Relaxed structures from a DFT study of CH2CHCH adsorbed on Si-terminated tetragonal MoSi2(112)

They can include metastable forms and reference structures, such as a clean host or a free molecule. Learned potentials proposed many of the starting structures, and made any amorphous part.

A slab (C3H4Mo24Si60), relaxed in rev-vdW-DF2 with the first 48 atoms held:
91
Lattice="12.8556 0 0 -3.222 9.6417 0 0 0 25" pbc="T T F"
Si 3.178 3.18 6
Si 9.606 3.18 6
Si -0.039 6.394 6
Si 6.389 6.394 6
Si 3.172 9.608 6
Si 9.6 9.608 6
Si 5.609 2.397 6.673
Si 12.036 2.397 6.673
Si 2.392 5.611 6.673
Si 8.82 5.611 6.673
Si -0.825 8.825 6.673
Si 5.603 8.825 6.673
Mo 1.581 1.583 7.321
Mo 8.009 1.583 7.321
Mo 4.793 4.797 7.321
Mo 11.22 4.797 7.321
Mo 1.576 8.011 7.321
Mo 8.004 8.011 7.321
Si 3.982 0.769 7.968
Si 10.41 0.769 7.968
Si 0.765 3.983 7.968
Si 7.193 3.983 7.968
Si 3.977 7.197 7.968
Si 10.404 7.197 7.968
Si 3.196 3.199 8.641
Si 9.624 3.199 8.641
Si -0.02 6.413 8.641
Si 6.407 6.413 8.641
Si 3.191 9.627 8.641
Si 9.619 9.627 8.641
Mo 5.597 2.385 9.289
Mo 12.024 2.385 9.289
Mo 2.38 5.599 9.289
Mo 8.808 5.599 9.289
Mo -0.836 8.813 9.289
Mo 5.591 8.813 9.289
Si 1.57 1.571 9.937
Si 7.997 1.571 9.937
Si 4.781 4.785 9.937
Si 11.209 4.785 9.937
Si 1.564 7.999 9.937
Si 7.992 7.999 9.937
Si 4 0.787 10.609
Si 10.428 0.787 10.609
Si 0.784 4.001 10.609
Si 7.212 4.001 10.609
Si 3.995 7.215 10.609
Si 10.423 7.215 10.609
Mo 6.41 6.417 11.232
Mo 3.212 3.208 11.311
Mo 9.623 3.192 11.287
Mo -0.032 6.419 11.268
Mo 3.177 9.608 11.268
Mo 9.623 9.633 11.297
Si 5.66 2.328 11.863
Si 12.026 2.39 11.888
Si 8.813 5.599 11.859
Si 2.321 5.675 11.857
Si -0.821 8.811 11.897
Si 5.596 8.818 11.861
Si 1.583 1.61 12.469
Si 4.892 4.896 12.486
Si 11.22 4.796 12.731
Si 7.967 7.985 12.712
Si 7.979 1.585 12.793
Si 1.576 7.983 12.809
Mo 0.779 3.983 13.127
Mo 10.418 7.202 13.137
Mo 3.963 0.8 13.185
Mo 10.452 0.783 13.167
Mo 7.203 4.029 13.167
Mo 4.022 7.206 13.156
Si 9.578 3.193 13.887
Si -0.032 6.343 13.898
Si 6.371 6.437 13.862
Si 9.48 9.495 13.91
Si 3.077 9.625 13.908
Si 4.9 3.02 14.081
Si 3.004 4.889 14.064
Si 8.758 5.767 14.323
Si 5.497 9.02 14.322
Si -0.81 8.86 14.404
Si 11.93 2.602 14.466
Si 2.322 2.406 14.575
C 1.058 0.134 15.428
C 1.248 1.546 15.982
C -0.117 2.254 16.192
H -2.608 9.076 16.164
H 0.023 3.227 16.692
H 12.08 1.63 16.821
H 1.811 1.516 16.933

A slab (C3H4Mo24Si60), relaxed in rev-vdW-DF2 with the first 48 atoms held:
91
Lattice="12.8556 0 0 -3.222 9.6417 0 0 0 25" pbc="T T F"
Si 3.178 3.18 6
Si 9.606 3.18 6
Si -0.039 6.394 6
Si 6.389 6.394 6
Si 3.172 9.608 6
Si 9.6 9.608 6
Si 5.609 2.397 6.673
Si 12.036 2.397 6.673
Si 2.392 5.611 6.673
Si 8.82 5.611 6.673
Si -0.825 8.825 6.673
Si 5.603 8.825 6.673
Mo 1.581 1.583 7.321
Mo 8.009 1.583 7.321
Mo 4.793 4.797 7.321
Mo 11.22 4.797 7.321
Mo 1.576 8.011 7.321
Mo 8.004 8.011 7.321
Si 3.982 0.769 7.968
Si 10.41 0.769 7.968
Si 0.765 3.983 7.968
Si 7.193 3.983 7.968
Si 3.977 7.197 7.968
Si 10.404 7.197 7.968
Si 3.196 3.199 8.641
Si 9.624 3.199 8.641
Si -0.02 6.413 8.641
Si 6.407 6.413 8.641
Si 3.191 9.627 8.641
Si 9.619 9.627 8.641
Mo 5.597 2.385 9.289
Mo 12.024 2.385 9.289
Mo 2.38 5.599 9.289
Mo 8.808 5.599 9.289
Mo -0.836 8.813 9.289
Mo 5.591 8.813 9.289
Si 1.57 1.571 9.937
Si 7.997 1.571 9.937
Si 4.781 4.785 9.937
Si 11.209 4.785 9.937
Si 1.564 7.999 9.937
Si 7.992 7.999 9.937
Si 4 0.787 10.609
Si 10.428 0.787 10.609
Si 0.784 4.001 10.609
Si 7.212 4.001 10.609
Si 3.995 7.215 10.609
Si 10.423 7.215 10.609
Mo 3.175 3.191 11.264
Mo 9.626 3.193 11.283
Mo -0.026 6.403 11.253
Mo 6.399 6.403 11.266
Mo 3.178 9.624 11.258
Mo 9.607 9.617 11.255
Si 5.602 8.823 11.848
Si 5.612 2.399 11.851
Si 12.048 2.392 11.862
Si 2.389 5.606 11.888
Si 8.834 5.606 11.853
Si -0.822 8.827 11.855
Si 1.564 1.587 12.72
Si 7.986 1.582 12.729
Si 4.779 4.818 12.731
Si 11.212 4.798 12.75
Si 7.984 8.016 12.712
Si 1.606 8.052 12.675
Mo 4.02 0.807 13.172
Mo 10.445 0.792 13.169
Mo 0.803 4.011 13.236
Mo 7.231 4.031 13.177
Mo -2.404 7.238 13.17
Mo 4.012 7.246 13.173
Si 12.784 0.004 13.839
Si 3.178 3.245 13.825
Si -0.024 6.493 13.774
Si 6.369 0.008 13.867
Si 9.53 3.228 13.873
Si 6.328 6.431 13.873
Si 5.536 2.588 14.333
Si 8.679 5.906 14.325
Si 5.52 9.008 14.316
Si -0.96 9.087 14.347
Si 11.778 2.587 14.359
Si 2.266 5.899 14.507
C 0.285 3.161 15.465
H 1.049 2.443 15.786
C 0.453 4.52 15.761
H -0.451 5.141 15.796
C 1.708 5.191 16.24
H 2.46 4.479 16.611
H 1.518 5.969 16.993

A slab (C3H4Mo24Si60), relaxed in rev-vdW-DF2 with the first 48 atoms held:
91
Lattice="12.8556 0 0 -3.222 9.6417 0 0 0 25" pbc="T T F"
Si 3.178 3.18 6
Si 9.606 3.18 6
Si -0.039 6.394 6
Si 6.389 6.394 6
Si 3.172 9.608 6
Si 9.6 9.608 6
Si 5.609 2.397 6.673
Si 12.036 2.397 6.673
Si 2.392 5.611 6.673
Si 8.82 5.611 6.673
Si -0.825 8.825 6.673
Si 5.603 8.825 6.673
Mo 1.581 1.583 7.321
Mo 8.009 1.583 7.321
Mo 4.793 4.797 7.321
Mo 11.22 4.797 7.321
Mo 1.576 8.011 7.321
Mo 8.004 8.011 7.321
Si 3.982 0.769 7.968
Si 10.41 0.769 7.968
Si 0.765 3.983 7.968
Si 7.193 3.983 7.968
Si 3.977 7.197 7.968
Si 10.404 7.197 7.968
Si 3.196 3.199 8.641
Si 9.624 3.199 8.641
Si -0.02 6.413 8.641
Si 6.407 6.413 8.641
Si 3.191 9.627 8.641
Si 9.619 9.627 8.641
Mo 5.597 2.385 9.289
Mo 12.024 2.385 9.289
Mo 2.38 5.599 9.289
Mo 8.808 5.599 9.289
Mo -0.836 8.813 9.289
Mo 5.591 8.813 9.289
Si 1.57 1.571 9.937
Si 7.997 1.571 9.937
Si 4.781 4.785 9.937
Si 11.209 4.785 9.937
Si 1.564 7.999 9.937
Si 7.992 7.999 9.937
Si 4 0.787 10.609
Si 10.428 0.787 10.609
Si 0.784 4.001 10.609
Si 7.212 4.001 10.609
Si 3.995 7.215 10.609
Si 10.423 7.215 10.609
Mo 3.185 9.62 11.246
Mo 3.182 3.184 11.264
Mo 9.62 3.19 11.255
Mo -0.014 6.404 11.265
Mo 6.4 6.404 11.269
Mo 9.607 9.628 11.261
Si 12.028 2.408 11.846
Si 2.422 5.554 11.846
Si 5.598 8.841 11.847
Si -0.874 8.857 11.831
Si 5.626 2.396 11.852
Si 8.815 5.615 11.871
Si 1.64 8.076 12.547
Si 11.229 4.799 12.614
Si 8.019 7.986 12.743
Si 1.604 1.557 12.752
Si 8.007 1.579 12.802
Si 4.763 4.801 12.799
Mo -2.407 7.204 13.127
Mo 4.03 0.79 13.165
Mo 10.454 0.803 13.17
Mo 0.776 4.025 13.186
Mo 7.231 4.015 13.165
Mo 3.992 7.243 13.17
Si 9.643 3.16 13.832
Si 6.426 0.002 13.855
Si 3.122 3.209 13.892
Si 6.432 6.34 13.873
Si 9.659 9.489 13.891
Si -0.359 8.396 14.147
Si 1.934 6.107 14.167
Si -0.525 2.189 14.29
Si 5.538 2.569 14.311
Si 5.787 8.73 14.3
Si 9.119 5.469 14.478
Si -0.558 5.94 14.527
C -0.955 5.579 16.325
C 9.301 5.562 16.379
H 8.845 6.518 16.706
H 8.679 4.77 16.832
C 10.7 5.463 16.932
H -0.076 5.431 16.966
H 10.718 5.246 18.01

A slab (C3H4Mo24Si60), relaxed in rev-vdW-DF2 with the first 48 atoms held:
91
Lattice="12.8556 0 0 -3.222 9.6417 0 0 0 25" pbc="T T F"
Si 3.178 3.18 6
Si 9.606 3.18 6
Si -0.039 6.394 6
Si 6.389 6.394 6
Si 3.172 9.608 6
Si 9.6 9.608 6
Si 5.609 2.397 6.673
Si 12.036 2.397 6.673
Si 2.392 5.611 6.673
Si 8.82 5.611 6.673
Si -0.825 8.825 6.673
Si 5.603 8.825 6.673
Mo 1.581 1.583 7.321
Mo 8.009 1.583 7.321
Mo 4.793 4.797 7.321
Mo 11.22 4.797 7.321
Mo 1.576 8.011 7.321
Mo 8.004 8.011 7.321
Si 3.982 0.769 7.968
Si 10.41 0.769 7.968
Si 0.765 3.983 7.968
Si 7.193 3.983 7.968
Si 3.977 7.197 7.968
Si 10.404 7.197 7.968
Si 3.196 3.199 8.641
Si 9.624 3.199 8.641
Si -0.02 6.413 8.641
Si 6.407 6.413 8.641
Si 3.191 9.627 8.641
Si 9.619 9.627 8.641
Mo 5.597 2.385 9.289
Mo 12.024 2.385 9.289
Mo 2.38 5.599 9.289
Mo 8.808 5.599 9.289
Mo -0.836 8.813 9.289
Mo 5.591 8.813 9.289
Si 1.57 1.571 9.937
Si 7.997 1.571 9.937
Si 4.781 4.785 9.937
Si 11.209 4.785 9.937
Si 1.564 7.999 9.937
Si 7.992 7.999 9.937
Si 4 0.787 10.609
Si 10.428 0.787 10.609
Si 0.784 4.001 10.609
Si 7.212 4.001 10.609
Si 3.995 7.215 10.609
Si 10.423 7.215 10.609
Mo 3.191 3.184 11.261
Mo 9.621 3.199 11.277
Mo -0.036 6.407 11.287
Mo 6.399 6.401 11.255
Mo 3.183 9.61 11.254
Mo 9.609 9.605 11.26
Si 5.609 2.394 11.843
Si -0.873 8.846 11.837
Si 5.607 8.829 11.85
Si 12.041 2.404 11.86
Si 2.375 5.605 11.862
Si 8.814 5.628 11.866
Si 1.673 8.002 12.598
Si 1.61 1.562 12.733
Si 8.012 1.554 12.732
Si 4.795 4.775 12.713
Si 11.247 4.803 12.713
Si 8.008 7.985 12.727
Mo 4.048 0.805 13.157
Mo 10.46 0.799 13.166
Mo 0.825 4.004 13.16
Mo 7.217 4.01 13.157
Mo 4.023 7.232 13.172
Mo 10.416 7.261 13.274
Si 6.415 6.335 13.847
Si -3.2 9.588 13.831
Si 3.224 3.132 13.861
Si 9.668 3.072 13.854
Si 3.23 9.576 13.858
Si -0.282 8.47 14.153
Si -0.511 2.239 14.35
Si 5.806 2.31 14.317
Si 9.044 5.268 14.335
Si 2.621 5.491 14.328
Si -0.076 6.102 14.288
Si 5.861 8.689 14.331
C 9.518 6.601 15.492
H 8.748 7.338 15.742
C -2.043 6.852 15.938
C -0.921 5.877 16.009
H -1.27 4.837 16.094
H -1.885 7.814 16.443
H -0.223 6.096 16.83

A slab (C3H4Mo24Si60), relaxed in rev-vdW-DF2 with the first 48 atoms held:
91
Lattice="12.8556 0 0 -3.222 9.6417 0 0 0 25" pbc="T T F"
Si 3.178 3.18 6
Si 9.606 3.18 6
Si -0.039 6.394 6
Si 6.389 6.394 6
Si 3.172 9.608 6
Si 9.6 9.608 6
Si 5.609 2.397 6.673
Si 12.036 2.397 6.673
Si 2.392 5.611 6.673
Si 8.82 5.611 6.673
Si -0.825 8.825 6.673
Si 5.603 8.825 6.673
Mo 1.581 1.583 7.321
Mo 8.009 1.583 7.321
Mo 4.793 4.797 7.321
Mo 11.22 4.797 7.321
Mo 1.576 8.011 7.321
Mo 8.004 8.011 7.321
Si 3.982 0.769 7.968
Si 10.41 0.769 7.968
Si 0.765 3.983 7.968
Si 7.193 3.983 7.968
Si 3.977 7.197 7.968
Si 10.404 7.197 7.968
Si 3.196 3.199 8.641
Si 9.624 3.199 8.641
Si -0.02 6.413 8.641
Si 6.407 6.413 8.641
Si 3.191 9.627 8.641
Si 9.619 9.627 8.641
Mo 5.597 2.385 9.289
Mo 12.024 2.385 9.289
Mo 2.38 5.599 9.289
Mo 8.808 5.599 9.289
Mo -0.836 8.813 9.289
Mo 5.591 8.813 9.289
Si 1.57 1.571 9.937
Si 7.997 1.571 9.937
Si 4.781 4.785 9.937
Si 11.209 4.785 9.937
Si 1.564 7.999 9.937
Si 7.992 7.999 9.937
Si 4 0.787 10.609
Si 10.428 0.787 10.609
Si 0.784 4.001 10.609
Si 7.212 4.001 10.609
Si 3.995 7.215 10.609
Si 10.423 7.215 10.609
Mo -0.035 6.403 11.245
Mo 3.184 3.195 11.255
Mo 9.613 3.189 11.261
Mo 6.399 6.407 11.259
Mo 3.183 9.619 11.258
Mo 9.61 9.625 11.262
Si 5.617 2.405 11.843
Si 12.043 2.405 11.849
Si 2.409 5.572 11.828
Si 8.831 5.604 11.844
Si 5.612 8.824 11.841
Si -0.833 8.813 11.869
Si 1.541 8.083 12.643
Si 8.002 1.599 12.746
Si 11.226 4.825 12.712
Si 7.995 8.026 12.731
Si 1.582 1.581 12.757
Si 4.767 4.808 12.758
Mo 4.005 0.807 13.153
Mo 10.452 0.804 13.169
Mo 0.792 4.013 13.177
Mo 7.234 4.025 13.172
Mo -2.413 7.24 13.156
Mo 4.007 7.253 13.155
Si 6.34 0.008 13.859
Si 3.116 3.227 13.877
Si 9.604 3.234 13.854
Si 6.339 6.428 13.854
Si 9.628 9.622 13.85
Si 2.041 6.084 14.156
Si 12.014 2.501 14.319
Si 5.493 2.582 14.293
Si 8.718 5.845 14.307
Si 5.5 9.024 14.297
Si -0.342 6.229 14.358
Si -0.796 8.867 14.472
C -0.609 6.098 16.259
C -0.777 8.637 16.335
H -1.531 5.509 16.439
H 0.213 5.509 16.706
C -0.71 7.434 16.94
H -0.818 9.536 16.963
H -0.717 7.401 18.039
